Relaxed surfaces of CaPbGe2Cl14 (P-31c)

Miller indices refer to the conventional cell with roughly a = 6.7 Å, c = 30.6 Å. A slab's termination, or an adsorbate's site, needn't be the most stable one. Unless it was free, the lattice is the bulk crystal's, which may come from another functional.

A (0001) slab (2 Ca, 28 Cl, 4 Ge and 2 Pb atoms), relaxed in r2SCAN+rVV10 with the first 22 atoms held:
36
Lattice="6.7226 0 0 -3.3613 5.8219 0 0 0 42.1438" pbc="T T F"
Cl 4.506 0.291 13.708
Cl 1.36 1.774 13.708
Cl 4.218 3.757 13.708
Ge 3.361 1.941 14.423
Cl 3.361 1.941 16.548
Cl 0 3.881 16.619
Ge 0 3.881 18.744
Cl -0.857 2.065 19.459
Cl 2.001 4.047 19.459
Cl -1.144 5.531 19.459
Cl 4.379 0.115 22.684
Cl 1.271 1.972 22.684
Cl 4.434 3.735 22.684
Pb 3.361 1.941 24.171
Ca 0 3.881 24.171
Cl 2.344 0.115 25.657
Cl 5.451 1.972 25.657
Cl 2.289 3.735 25.657
Cl 0.857 2.065 28.882
Cl -2.001 4.047 28.882
Cl 1.144 5.531 28.882
Ge 0 3.881 29.597
Cl 1.1 2.115 7.751
Cl -2.079 3.812 7.751
Cl 0.979 5.717 7.751
Pb 0 3.881 9.218
Ca 3.361 1.941 9.274
Cl -1.031 2.077 10.701
Cl 2.078 3.891 10.701
Cl -1.047 5.676 10.701
Cl 3.361 1.941 31.603
Cl 0 3.881 31.71
Ge 3.361 1.941 33.716
Cl 2.161 0.346 34.424
Cl 5.342 1.699 34.424
Cl 2.58 3.777 34.424

A (0001) slab (2 Ca, 28 Cl, 4 Ge and 2 Pb atoms), relaxed in r2SCAN+rVV10:
36
Lattice="6.7226 0 0 -3.3613 5.8219 0 0 0 45.2973" pbc="T T F"
Cl 0 3.881 8.153
Ge 0 3.881 10.266
Cl -0.825 2.059 10.964
Cl 1.991 4.078 10.964
Cl -1.165 5.507 10.964
Cl 4.384 0.127 13.999
Cl 1.279 1.961 13.999
Cl 4.42 3.733 13.999
Pb 3.361 1.941 15.472
Ca 0 3.881 15.471
Cl 2.346 0.127 16.948
Cl 5.44 1.968 16.948
Cl 2.298 3.727 16.948
Cl 0.728 2.021 19.948
Cl -1.974 4.181 19.948
Cl 1.247 5.441 19.948
Ge 0 3.881 20.656
Cl 3.361 1.941 22.527
Cl 0 3.881 22.77
Ge 3.361 1.941 24.642
Cl 2.114 0.381 25.349
Cl 5.336 1.641 25.349
Cl 2.634 3.801 25.349
Cl 1.063 2.095 28.35
Cl -2.079 3.854 28.35
Cl 1.015 5.695 28.35
Ca 3.361 1.941 29.827
Pb 0 3.881 29.826
Cl -1.059 2.089 31.298
Cl 2.082 3.861 31.298
Cl -1.023 5.695 31.298
Cl 4.527 0.315 34.334
Cl 1.371 1.744 34.334
Cl 4.187 3.763 34.334
Ge 3.361 1.941 35.031
Cl 3.361 1.941 37.145

A (0001) slab (4 Ca, 56 Cl, 8 Ge and 4 Pb atoms), relaxed in r2SCAN+rVV10 with the first 38 atoms held:
72
Lattice="6.7226 0 0 -3.3613 5.8219 0 0 0 75.646" pbc="T T F"
Cl 0 3.881 22.613
Cl 3.361 1.941 22.684
Ge 3.361 1.941 24.809
Cl 2.217 0.291 25.525
Cl 5.362 1.774 25.525
Cl 2.505 3.757 25.525
Cl 1.073 2.087 28.749
Cl -2.09 3.849 28.749
Cl 1.017 5.707 28.749
Ca 3.361 1.941 30.236
Pb 0 3.881 30.236
Cl -1.073 2.087 31.722
Cl 2.09 3.849 31.722
Cl -1.017 5.707 31.722
Cl 4.506 0.291 34.947
Cl 1.36 1.774 34.947
Cl 4.218 3.757 34.947
Ge 3.361 1.941 35.662
Cl 3.361 1.941 37.787
Cl 0 3.881 37.859
Ge 0 3.881 39.984
Cl -0.857 2.065 40.699
Cl 2.001 4.047 40.699
Cl -1.144 5.531 40.699
Cl 4.379 0.115 43.924
Cl 1.271 1.972 43.924
Cl 4.434 3.735 43.924
Pb 3.361 1.941 45.41
Ca 0 3.881 45.41
Cl 2.344 0.115 46.897
Cl 5.451 1.972 46.897
Cl 2.289 3.735 46.897
Cl 0.857 2.065 50.121
Cl -2.001 4.047 50.121
Cl 1.144 5.531 50.121
Ge 0 3.881 50.837
Cl 3.361 1.941 53.033
Cl 0 3.881 52.962
Cl 0 3.881 8.042
Ge 0 3.881 10.156
Cl -0.823 2.059 10.857
Cl 1.989 4.08 10.857
Cl -1.166 5.505 10.857
Cl 4.386 0.127 13.866
Cl 1.279 1.96 13.866
Cl 4.42 3.735 13.866
Pb 3.361 1.941 15.338
Ca 0 3.881 15.336
Cl 2.34 0.126 16.81
Cl 5.444 1.963 16.81
Cl 2.3 3.733 16.81
Cl 0.806 2.05 19.804
Cl -1.989 4.099 19.804
Cl 1.183 5.495 19.804
Ge 0 3.881 20.503
Ge 3.361 1.941 55.143
Cl 2.178 0.327 55.842
Cl 5.35 1.723 55.842
Cl 2.556 3.772 55.842
Cl 1.061 2.089 58.836
Cl -2.082 3.859 58.836
Cl 1.021 5.696 58.836
Ca 3.361 1.941 60.31
Pb 0 3.881 60.308
Cl -1.058 2.087 61.78
Cl 2.083 3.862 61.78
Cl -1.024 5.695 61.78
Cl 4.528 0.317 64.789
Cl 1.372 1.742 64.789
Cl 4.184 3.763 64.789
Ge 3.361 1.941 65.49
Cl 3.361 1.941 67.604
